Relaxed surfaces of RuB2 (P63/mmc)

Miller indices refer to the conventional cell with roughly a = 2.9 Å, c = 14.6 Å. A slab's termination, or an adsorbate's site, needn't be the most stable one. Unless it was free, the lattice is the bulk crystal's, which may come from another functional.

A (10-10) slab (32 B and 16 Ru atoms), relaxed in r2SCAN:
48
Lattice="2.9116 0 0 0 14.5461 0 0 0 23.6655" pbc="T T F"
B 0 8.717 7.377
Ru 0 10.91 7.353
B 0 13.102 7.377
B 1.456 9.467 7.955
B 1.456 12.352 7.955
B 1.456 2.215 8.195
B 1.456 5.058 8.195
Ru 1.456 7.335 8.195
Ru 1.456 14.485 8.195
B 0 1.494 8.636
B 0 5.779 8.636
Ru 0 3.637 8.92
B 1.456 8.744 9.743
B 1.456 13.075 9.743
Ru 1.456 10.91 9.764
B 0 2.177 10.549
B 0 5.096 10.549
Ru 0 7.295 10.631
B 0 9.493 10.578
B 0 12.326 10.578
Ru 0 14.525 10.631
B 1.456 1.464 11.398
Ru 1.456 3.637 11.409
B 1.456 5.81 11.398
B 0 8.737 12.267
Ru 0 10.91 12.256
B 0 13.083 12.267
Ru 1.456 0.022 13.034
Ru 1.456 7.251 13.034
B 1.456 2.22 13.088
B 1.456 5.053 13.088
B 1.456 9.45 13.116
B 1.456 12.369 13.116
B 0 1.471 13.922
Ru 0 3.637 13.901
B 0 5.802 13.922
Ru 1.456 10.91 14.745
B 1.456 8.767 15.029
B 1.456 13.052 15.029
Ru 0 0.062 15.47
Ru 0 7.212 15.47
B 0 9.488 15.47
B 0 12.331 15.47
B 0 2.194 15.711
B 0 5.079 15.711
B 1.456 1.444 16.289
Ru 1.456 3.637 16.313
B 1.456 5.829 16.289

A (10-10) slab with H2O added as an adsorbate (96 B, 2 H, 1 O and 48 Ru atoms), relaxed in r2SCAN with the first 72 atoms held:
147
Lattice="8.7347 0 0 0 14.5461 0 0 0 23.6655" pbc="T T F"
B 0 8.717 6.127
B 2.912 8.717 6.127
B 5.823 8.717 6.127
Ru 0 10.91 6.103
Ru 2.912 10.91 6.103
Ru 5.823 10.91 6.103
B 0 13.102 6.127
B 2.912 13.102 6.127
B 5.823 13.102 6.127
B 1.456 9.467 6.705
B 4.367 9.467 6.705
B 7.279 9.467 6.705
B 1.456 12.352 6.705
B 4.367 12.352 6.705
B 7.279 12.352 6.705
B 1.456 2.215 6.945
B 4.367 2.215 6.945
B 7.279 2.215 6.945
B 1.456 5.058 6.945
B 4.367 5.058 6.945
B 7.279 5.058 6.945
Ru 1.456 7.335 6.945
Ru 4.367 7.335 6.945
Ru 7.279 7.335 6.945
Ru 1.456 14.485 6.945
Ru 4.367 14.485 6.945
Ru 7.279 14.485 6.945
B 0 1.494 7.386
B 2.912 1.494 7.386
B 5.823 1.494 7.386
B 0 5.779 7.386
B 2.912 5.779 7.386
B 5.823 5.779 7.386
Ru 0 3.637 7.67
Ru 2.912 3.637 7.67
Ru 5.823 3.637 7.67
B 1.456 8.744 8.493
B 4.367 8.744 8.493
B 7.279 8.744 8.493
Ru 1.456 10.91 8.514
Ru 4.367 10.91 8.514
Ru 7.279 10.91 8.514
B 1.456 13.075 8.493
B 4.367 13.075 8.493
B 7.279 13.075 8.493
B 0 2.177 9.299
B 2.912 2.177 9.299
B 5.823 2.177 9.299
B 0 5.096 9.299
B 2.912 5.096 9.299
B 5.823 5.096 9.299
B 0 9.493 9.328
B 2.912 9.493 9.328
B 5.823 9.493 9.328
B 0 12.326 9.328
B 2.912 12.326 9.328
B 5.823 12.326 9.328
Ru 0 7.295 9.381
Ru 2.912 7.295 9.381
Ru 5.823 7.295 9.381
Ru 0 14.525 9.381
Ru 2.912 14.525 9.381
Ru 5.823 14.525 9.381
B 1.456 1.464 10.148
B 4.367 1.464 10.148
B 7.279 1.464 10.148
B 1.456 5.81 10.148
B 4.367 5.81 10.148
B 7.279 5.81 10.148
Ru 1.456 3.637 10.159
Ru 4.367 3.637 10.159
Ru 7.279 3.637 10.159
B 2.929 8.744 11.034
B 5.808 8.744 11.035
B 8.734 8.736 11.014
Ru 0 10.908 11.007
Ru 2.914 10.909 10.992
Ru 5.823 10.908 10.991
B 0 13.085 11.009
B 2.931 13.075 11.034
B 5.804 13.075 11.033
Ru 1.468 0.014 11.792
Ru 4.367 0.04 11.756
Ru 7.266 0.014 11.791
B 1.459 2.215 11.838
B 4.367 2.219 11.841
B 7.275 2.215 11.838
B 1.459 5.057 11.836
B 4.367 5.054 11.842
B 7.275 5.056 11.837
Ru 4.366 7.233 11.76
Ru 1.465 7.26 11.795
Ru 7.27 7.258 11.792
B 1.457 9.456 11.87
B 4.368 9.497 11.858
B 7.278 9.452 11.874
B 4.368 12.319 11.861
B 1.457 12.362 11.856
B 7.277 12.362 11.854
Ru 0 3.633 12.643
Ru 2.916 3.637 12.65
Ru 5.819 3.637 12.65
B 0 1.472 12.666
B 2.922 1.467 12.679
B 5.812 1.467 12.679
B 2.921 5.806 12.68
B 5.814 5.807 12.68
B 8.733 5.795 12.663
Ru 1.456 10.917 13.505
Ru 4.368 10.906 13.494
Ru 7.279 10.919 13.496
B 1.436 8.786 13.651
B 7.3 8.794 13.681
B 7.263 13.05 13.667
B 1.471 13.051 13.663
Ru 2.88 0.043 14.229
Ru 5.855 0.044 14.23
Ru -0.001 0.053 14.207
Ru 0.001 7.183 14.21
Ru 2.867 7.232 14.227
Ru 5.868 7.23 14.228
B 8.734 12.326 14.192
B 2.886 9.472 14.268
B 5.847 9.477 14.273
B 2.895 12.344 14.284
B 5.839 12.341 14.281
B 0 5.046 14.438
B -0.001 9.503 14.435
B 0 2.2 14.455
B 2.923 2.178 14.467
B 5.811 2.179 14.466
B 2.92 5.094 14.474
B 5.813 5.094 14.472
B 4.366 8.825 14.572
B 4.367 12.986 14.607
B 1.456 1.428 15.021
B 4.367 1.432 15.006
B 7.278 1.428 15.021
Ru 4.367 3.638 15.029
B 1.447 5.836 15.026
B 4.367 5.849 15
B 7.286 5.833 15.025
Ru 1.469 3.632 15.061
Ru 7.265 3.632 15.061
O 0.041 9.604 16.05
H 0.736 10.249 16.274
H 0.305 8.73 16.398

A (10-10) slab with H2O added as an adsorbate (96 B, 2 H, 1 O and 48 Ru atoms), relaxed in r2SCAN with the first 72 atoms held:
147
Lattice="8.7347 0 0 0 14.5461 0 0 0 23.6655" pbc="T T F"
B 0 8.717 6.127
B 2.912 8.717 6.127
B 5.823 8.717 6.127
Ru 0 10.91 6.103
Ru 2.912 10.91 6.103
Ru 5.823 10.91 6.103
B 0 13.102 6.127
B 2.912 13.102 6.127
B 5.823 13.102 6.127
B 1.456 9.467 6.705
B 4.367 9.467 6.705
B 7.279 9.467 6.705
B 1.456 12.352 6.705
B 4.367 12.352 6.705
B 7.279 12.352 6.705
B 1.456 2.215 6.945
B 4.367 2.215 6.945
B 7.279 2.215 6.945
B 1.456 5.058 6.945
B 4.367 5.058 6.945
B 7.279 5.058 6.945
Ru 1.456 7.335 6.945
Ru 4.367 7.335 6.945
Ru 7.279 7.335 6.945
Ru 1.456 14.485 6.945
Ru 4.367 14.485 6.945
Ru 7.279 14.485 6.945
B 0 1.494 7.386
B 2.912 1.494 7.386
B 5.823 1.494 7.386
B 0 5.779 7.386
B 2.912 5.779 7.386
B 5.823 5.779 7.386
Ru 0 3.637 7.67
Ru 2.912 3.637 7.67
Ru 5.823 3.637 7.67
B 1.456 8.744 8.493
B 4.367 8.744 8.493
B 7.279 8.744 8.493
Ru 1.456 10.91 8.514
Ru 4.367 10.91 8.514
Ru 7.279 10.91 8.514
B 1.456 13.075 8.493
B 4.367 13.075 8.493
B 7.279 13.075 8.493
B 0 2.177 9.299
B 2.912 2.177 9.299
B 5.823 2.177 9.299
B 0 5.096 9.299
B 2.912 5.096 9.299
B 5.823 5.096 9.299
B 0 9.493 9.328
B 2.912 9.493 9.328
B 5.823 9.493 9.328
B 0 12.326 9.328
B 2.912 12.326 9.328
B 5.823 12.326 9.328
Ru 0 7.295 9.381
Ru 2.912 7.295 9.381
Ru 5.823 7.295 9.381
Ru 0 14.525 9.381
Ru 2.912 14.525 9.381
Ru 5.823 14.525 9.381
B 1.456 1.464 10.148
B 4.367 1.464 10.148
B 7.279 1.464 10.148
B 1.456 5.81 10.148
B 4.367 5.81 10.148
B 7.279 5.81 10.148
Ru 1.456 3.637 10.159
Ru 4.367 3.637 10.159
Ru 7.279 3.637 10.159
B 2.913 8.737 11.017
B 5.823 8.737 11.019
B 8.733 8.737 11.017
Ru 0 10.91 11.006
Ru 2.912 10.91 11.006
Ru 5.823 10.91 11.007
B 2.913 13.082 11.016
B 5.823 13.082 11.018
B 8.733 13.082 11.016
Ru 1.456 0.02 11.783
Ru 4.368 0.022 11.782
Ru 7.278 0.022 11.782
B 1.456 2.216 11.835
B 4.366 2.221 11.839
B 7.281 2.221 11.839
B 1.456 5.057 11.836
B 4.365 5.052 11.84
B 7.281 5.052 11.84
Ru 1.456 7.253 11.782
Ru 4.368 7.251 11.782
Ru 7.278 7.251 11.782
B 1.456 9.45 11.869
B 4.367 9.449 11.868
B 7.279 9.449 11.868
B 1.456 12.37 11.869
B 4.368 12.37 11.868
B 7.279 12.37 11.868
B -0.001 1.47 12.668
B 2.912 1.47 12.668
B 5.823 1.472 12.669
Ru 0.014 3.637 12.658
Ru 2.898 3.637 12.658
Ru 5.823 3.636 12.652
B 0 5.803 12.67
B 2.912 5.803 12.67
B 5.823 5.801 12.669
Ru 1.456 10.911 13.501
Ru 4.367 10.911 13.497
Ru 7.28 10.911 13.497
B 1.456 8.767 13.758
B 4.366 8.771 13.785
B 7.28 8.771 13.785
B 1.456 13.055 13.753
B 4.367 13.051 13.782
B 7.279 13.051 13.782
Ru 2.913 0.07 14.22
Ru 5.823 0.061 14.216
Ru 8.734 0.07 14.22
Ru 0.001 7.205 14.219
Ru 2.91 7.205 14.219
Ru 5.823 7.214 14.214
B 0.003 9.483 14.216
B 2.909 9.483 14.216
B 5.823 9.487 14.214
B 0.003 12.339 14.215
B 2.909 12.339 14.215
B 5.823 12.333 14.214
B 0.002 2.202 14.45
B 2.909 2.202 14.45
B 5.823 2.19 14.463
B 0.004 5.074 14.459
B 2.907 5.074 14.459
B 5.823 5.086 14.467
B 1.456 1.417 15.014
B 4.366 1.449 15.042
B 7.28 1.449 15.042
Ru 4.366 3.637 15.047
Ru 7.28 3.637 15.047
B 4.365 5.827 15.038
B 7.281 5.827 15.038
B 1.456 5.857 15.025
Ru 1.456 3.634 15.122
O 1.456 3.6 17.397
H 0.686 3.077 17.652
H 2.226 3.077 17.652

A (10-10) slab (96 B and 48 Ru atoms), relaxed in r2SCAN with the first 72 atoms held:
144
Lattice="8.7347 0 0 0 14.5461 0 0 0 23.6655" pbc="T T F"
B 0 8.717 6.127
B 2.912 8.717 6.127
B 5.823 8.717 6.127
Ru 0 10.91 6.103
Ru 2.912 10.91 6.103
Ru 5.823 10.91 6.103
B 0 13.102 6.127
B 2.912 13.102 6.127
B 5.823 13.102 6.127
B 1.456 9.467 6.705
B 4.367 9.467 6.705
B 7.279 9.467 6.705
B 1.456 12.352 6.705
B 4.367 12.352 6.705
B 7.279 12.352 6.705
B 1.456 2.215 6.945
B 4.367 2.215 6.945
B 7.279 2.215 6.945
B 1.456 5.058 6.945
B 4.367 5.058 6.945
B 7.279 5.058 6.945
Ru 1.456 7.335 6.945
Ru 4.367 7.335 6.945
Ru 7.279 7.335 6.945
Ru 1.456 14.485 6.945
Ru 4.367 14.485 6.945
Ru 7.279 14.485 6.945
B 0 1.494 7.386
B 2.912 1.494 7.386
B 5.823 1.494 7.386
B 0 5.779 7.386
B 2.912 5.779 7.386
B 5.823 5.779 7.386
Ru 0 3.637 7.67
Ru 2.912 3.637 7.67
Ru 5.823 3.637 7.67
B 1.456 8.744 8.493
B 4.367 8.744 8.493
B 7.279 8.744 8.493
Ru 1.456 10.91 8.514
Ru 4.367 10.91 8.514
Ru 7.279 10.91 8.514
B 1.456 13.075 8.493
B 4.367 13.075 8.493
B 7.279 13.075 8.493
B 0 2.177 9.299
B 2.912 2.177 9.299
B 5.823 2.177 9.299
B 0 5.096 9.299
B 2.912 5.096 9.299
B 5.823 5.096 9.299
B 0 9.493 9.328
B 2.912 9.493 9.328
B 5.823 9.493 9.328
B 0 12.326 9.328
B 2.912 12.326 9.328
B 5.823 12.326 9.328
Ru 0 7.295 9.381
Ru 2.912 7.295 9.381
Ru 5.823 7.295 9.381
Ru 0 14.525 9.381
Ru 2.912 14.525 9.381
Ru 5.823 14.525 9.381
B 1.456 1.464 10.148
B 4.367 1.464 10.148
B 7.279 1.464 10.148
B 1.456 5.81 10.148
B 4.367 5.81 10.148
B 7.279 5.81 10.148
Ru 1.456 3.637 10.159
Ru 4.367 3.637 10.159
Ru 7.279 3.637 10.159
B 0 8.734 11.011
B 2.932 8.743 11.035
B 5.803 8.743 11.034
Ru 0 10.909 11.006
Ru 2.914 10.909 10.99
Ru 5.821 10.909 10.99
B 0 13.085 11.011
B 2.932 13.075 11.034
B 5.803 13.075 11.034
Ru 1.467 0.015 11.791
Ru 4.367 0.041 11.756
Ru 7.267 0.015 11.791
B 1.458 2.216 11.838
B 4.367 2.219 11.841
B 7.277 2.216 11.838
B 1.458 5.056 11.838
B 4.367 5.054 11.841
B 7.277 5.056 11.838
Ru 4.367 7.232 11.756
Ru 1.467 7.256 11.791
Ru 7.268 7.256 11.791
B 1.46 9.453 11.858
B 4.367 9.5 11.863
B 7.274 9.453 11.858
B 4.367 12.319 11.863
B 1.46 12.365 11.857
B 7.275 12.365 11.857
Ru 0 3.636 12.646
B 0 1.471 12.667
B 2.922 1.467 12.678
B 5.813 1.467 12.678
Ru 2.916 3.636 12.65
Ru 5.819 3.636 12.65
B 0 5.8 12.668
B 2.922 5.806 12.679
B 5.813 5.806 12.679
Ru 1.464 10.909 13.494
Ru 4.368 10.91 13.499
Ru 7.271 10.909 13.494
B 1.472 8.777 13.681
B 7.263 8.777 13.682
B 1.472 13.042 13.679
B 7.263 13.042 13.679
Ru 2.879 0.045 14.229
Ru 5.855 0.045 14.229
Ru 0 0.054 14.211
Ru 0 7.217 14.213
Ru 2.879 7.226 14.23
Ru 5.855 7.226 14.23
B 0 9.493 14.19
B 0 12.325 14.189
B 2.9 9.474 14.285
B 5.835 9.474 14.286
B 2.899 12.344 14.285
B 5.835 12.345 14.285
B 0 2.201 14.45
B 0 5.07 14.449
B 2.922 2.179 14.47
B 5.813 2.179 14.47
B 2.922 5.092 14.471
B 5.813 5.092 14.47
B 4.367 8.826 14.615
B 4.367 12.992 14.614
B 1.454 1.43 15.019
B 4.367 1.429 15.005
B 7.281 1.43 15.019
Ru 4.367 3.635 15.033
B 1.453 5.842 15.02
B 4.367 5.843 15.005
B 7.281 5.841 15.02
Ru 1.468 3.635 15.058
Ru 7.267 3.635 15.058

A (10-10) slab with NH3 added as an adsorbate (96 B, 3 H, 1 N and 48 Ru atoms), relaxed in r2SCAN with the first 72 atoms held:
148
Lattice="8.7347 0 0 0 14.5461 0 0 0 23.6655" pbc="T T F"
B 0 8.717 6.127
B 2.912 8.717 6.127
B 5.823 8.717 6.127
Ru 0 10.91 6.103
Ru 2.912 10.91 6.103
Ru 5.823 10.91 6.103
B 0 13.102 6.127
B 2.912 13.102 6.127
B 5.823 13.102 6.127
B 1.456 9.467 6.705
B 4.367 9.467 6.705
B 7.279 9.467 6.705
B 1.456 12.352 6.705
B 4.367 12.352 6.705
B 7.279 12.352 6.705
B 1.456 2.215 6.945
B 4.367 2.215 6.945
B 7.279 2.215 6.945
B 1.456 5.058 6.945
B 4.367 5.058 6.945
B 7.279 5.058 6.945
Ru 1.456 7.335 6.945
Ru 4.367 7.335 6.945
Ru 7.279 7.335 6.945
Ru 1.456 14.485 6.945
Ru 4.367 14.485 6.945
Ru 7.279 14.485 6.945
B 0 1.494 7.386
B 2.912 1.494 7.386
B 5.823 1.494 7.386
B 0 5.779 7.386
B 2.912 5.779 7.386
B 5.823 5.779 7.386
Ru 0 3.637 7.67
Ru 2.912 3.637 7.67
Ru 5.823 3.637 7.67
B 1.456 8.744 8.493
B 4.367 8.744 8.493
B 7.279 8.744 8.493
Ru 1.456 10.91 8.514
Ru 4.367 10.91 8.514
Ru 7.279 10.91 8.514
B 1.456 13.075 8.493
B 4.367 13.075 8.493
B 7.279 13.075 8.493
B 0 2.177 9.299
B 2.912 2.177 9.299
B 5.823 2.177 9.299
B 0 5.096 9.299
B 2.912 5.096 9.299
B 5.823 5.096 9.299
B 0 9.493 9.328
B 2.912 9.493 9.328
B 5.823 9.493 9.328
B 0 12.326 9.328
B 2.912 12.326 9.328
B 5.823 12.326 9.328
Ru 0 7.295 9.381
Ru 2.912 7.295 9.381
Ru 5.823 7.295 9.381
Ru 0 14.525 9.381
Ru 2.912 14.525 9.381
Ru 5.823 14.525 9.381
B 1.456 1.464 10.148
B 4.367 1.464 10.148
B 7.279 1.464 10.148
B 1.456 5.81 10.148
B 4.367 5.81 10.148
B 7.279 5.81 10.148
Ru 1.456 3.637 10.159
Ru 4.367 3.637 10.159
Ru 7.279 3.637 10.159
B 0.02 8.744 11.034
B 2.892 8.744 11.034
B 5.823 8.735 11.01
Ru 0.002 10.91 10.988
Ru 2.91 10.91 10.988
Ru 5.823 10.911 11.005
B 0.022 13.076 11.034
B 2.89 13.076 11.034
B 5.823 13.088 11.011
Ru 1.456 0.041 11.758
Ru 4.354 0.017 11.79
Ru 7.293 0.017 11.79
B 1.456 2.217 11.844
B 4.361 2.216 11.84
B 7.285 2.216 11.84
B 1.456 5.055 11.841
B 4.365 5.056 11.839
B 7.281 5.056 11.839
Ru 1.456 7.232 11.756
Ru 4.357 7.257 11.789
Ru 7.289 7.257 11.789
B 1.456 9.498 11.86
B 4.364 9.453 11.857
B 7.282 9.453 11.857
B 1.456 12.318 11.861
B 4.363 12.366 11.854
B 7.283 12.366 11.854
Ru 5.823 3.635 12.645
B 0.015 1.472 12.696
B 2.897 1.472 12.696
B 5.823 1.473 12.669
Ru 0.009 3.636 12.653
Ru 2.903 3.636 12.653
B 0.008 5.807 12.676
B 2.904 5.807 12.676
B 5.823 5.799 12.67
Ru 1.456 10.91 13.496
Ru 4.363 10.913 13.49
Ru 7.284 10.912 13.491
B 4.353 8.779 13.679
B 7.293 8.779 13.679
B 4.349 13.046 13.676
B 7.297 13.045 13.677
Ru 2.942 0.027 14.217
Ru 5.823 0.049 14.21
Ru 8.703 0.027 14.217
Ru 2.943 7.233 14.228
Ru 5.823 7.219 14.213
Ru 8.703 7.233 14.228
B 5.823 9.494 14.193
B 5.823 12.33 14.192
B 2.926 9.48 14.282
B 8.72 9.479 14.282
B 2.918 12.339 14.275
B 8.729 12.338 14.275
B 5.823 5.064 14.446
B 0.055 2.162 14.479
B 2.856 2.162 14.479
B 5.823 2.198 14.45
B 0.008 5.105 14.463
B 2.903 5.106 14.463
B 1.456 8.831 14.601
B 1.455 13.009 14.623
B 4.354 1.435 15.009
B 7.291 1.435 15.011
Ru 4.344 3.633 15.049
Ru 7.302 3.633 15.049
Ru 1.456 3.682 15.037
B 4.373 5.838 15.024
B 7.273 5.838 15.024
B 1.456 5.861 15.006
B 1.456 1.398 15.265
N 1.456 1.128 16.847
H 1.474 0.128 17.045
H 0.619 1.532 17.268
H 2.273 1.564 17.276

A (10-10) slab with NH3 added as an adsorbate (96 B, 3 H, 1 N and 48 Ru atoms), relaxed in r2SCAN with the first 72 atoms held:
148
Lattice="8.7347 0 0 0 14.5461 0 0 0 23.6655" pbc="T T F"
B 0 8.717 6.127
B 2.912 8.717 6.127
B 5.823 8.717 6.127
Ru 0 10.91 6.103
Ru 2.912 10.91 6.103
Ru 5.823 10.91 6.103
B 0 13.102 6.127
B 2.912 13.102 6.127
B 5.823 13.102 6.127
B 1.456 9.467 6.705
B 4.367 9.467 6.705
B 7.279 9.467 6.705
B 1.456 12.352 6.705
B 4.367 12.352 6.705
B 7.279 12.352 6.705
B 1.456 2.215 6.945
B 4.367 2.215 6.945
B 7.279 2.215 6.945
B 1.456 5.058 6.945
B 4.367 5.058 6.945
B 7.279 5.058 6.945
Ru 1.456 7.335 6.945
Ru 4.367 7.335 6.945
Ru 7.279 7.335 6.945
Ru 1.456 14.485 6.945
Ru 4.367 14.485 6.945
Ru 7.279 14.485 6.945
B 0 1.494 7.386
B 2.912 1.494 7.386
B 5.823 1.494 7.386
B 0 5.779 7.386
B 2.912 5.779 7.386
B 5.823 5.779 7.386
Ru 0 3.637 7.67
Ru 2.912 3.637 7.67
Ru 5.823 3.637 7.67
B 1.456 8.744 8.493
B 4.367 8.744 8.493
B 7.279 8.744 8.493
Ru 1.456 10.91 8.514
Ru 4.367 10.91 8.514
Ru 7.279 10.91 8.514
B 1.456 13.075 8.493
B 4.367 13.075 8.493
B 7.279 13.075 8.493
B 0 2.177 9.299
B 2.912 2.177 9.299
B 5.823 2.177 9.299
B 0 5.096 9.299
B 2.912 5.096 9.299
B 5.823 5.096 9.299
B 0 9.493 9.328
B 2.912 9.493 9.328
B 5.823 9.493 9.328
B 0 12.326 9.328
B 2.912 12.326 9.328
B 5.823 12.326 9.328
Ru 0 7.295 9.381
Ru 2.912 7.295 9.381
Ru 5.823 7.295 9.381
Ru 0 14.525 9.381
Ru 2.912 14.525 9.381
Ru 5.823 14.525 9.381
B 1.456 1.464 10.148
B 4.367 1.464 10.148
B 7.279 1.464 10.148
B 1.456 5.81 10.148
B 4.367 5.81 10.148
B 7.279 5.81 10.148
Ru 1.456 3.637 10.159
Ru 4.367 3.637 10.159
Ru 7.279 3.637 10.159
B 2.912 8.733 11.011
B 5.838 8.741 11.034
B 8.717 8.741 11.035
Ru 2.914 10.908 10.998
Ru 5.823 10.909 10.993
Ru 8.732 10.911 10.998
B -0.001 13.086 11.01
B 2.93 13.078 11.034
B 5.808 13.077 11.033
Ru 1.475 0.016 11.79
Ru 4.366 0.043 11.757
Ru 7.263 0.005 11.795
B 1.458 2.213 11.835
B 4.366 2.223 11.843
B 7.278 2.211 11.839
B 1.454 5.059 11.835
B 4.368 5.063 11.839
B 7.281 5.05 11.843
Ru 7.281 7.23 11.757
Ru 1.437 7.257 11.79
Ru 4.382 7.268 11.796
B 7.275 9.479 11.848
B 4.371 12.339 11.848
B 1.461 9.453 11.856
B 4.366 9.473 11.861
B 7.28 12.346 11.86
B 1.451 12.366 11.856
B 0.002 1.467 12.664
B 2.923 1.469 12.683
B 5.811 1.469 12.677
Ru 0.013 3.635 12.653
Ru 2.899 3.638 12.653
Ru 5.823 3.637 12.653
B 2.91 5.806 12.664
B 5.836 5.804 12.677
B 8.724 5.803 12.682
Ru 1.456 10.91 13.497
Ru 4.364 10.919 13.501
Ru 7.282 10.9 13.5
B 1.443 8.77 13.671
B 4.376 8.775 13.675
B 1.469 13.049 13.666
B 7.27 13.044 13.675
Ru 5.854 0.039 14.227
Ru 8.727 0.064 14.217
Ru 0.028 7.221 14.248
Ru 2.919 7.209 14.219
Ru 5.792 7.234 14.228
B 2.903 9.491 14.197
B 0.008 12.327 14.194
Ru 2.882 0.052 14.25
B 0.014 9.461 14.268
B 5.811 9.482 14.264
B 5.835 12.337 14.263
B 2.897 12.357 14.267
B 0.001 2.211 14.436
B 2.916 2.196 14.449
B 2.911 5.065 14.436
B 5.817 2.177 14.468
B 5.829 5.096 14.467
B 8.731 5.076 14.451
B 7.275 8.826 14.578
B 4.371 12.993 14.577
B 1.454 1.41 15.009
B 4.364 1.447 15.009
B 7.283 1.43 15.041
Ru 7.275 3.615 15.033
Ru 4.372 3.659 15.034
B 4.364 5.844 15.042
B 7.283 5.828 15.009
B 1.456 5.864 15.013
Ru 1.457 3.636 15.122
N 1.519 3.61 17.31
H 2.143 2.882 17.639
H 0.592 3.427 17.678
H 1.843 4.493 17.685
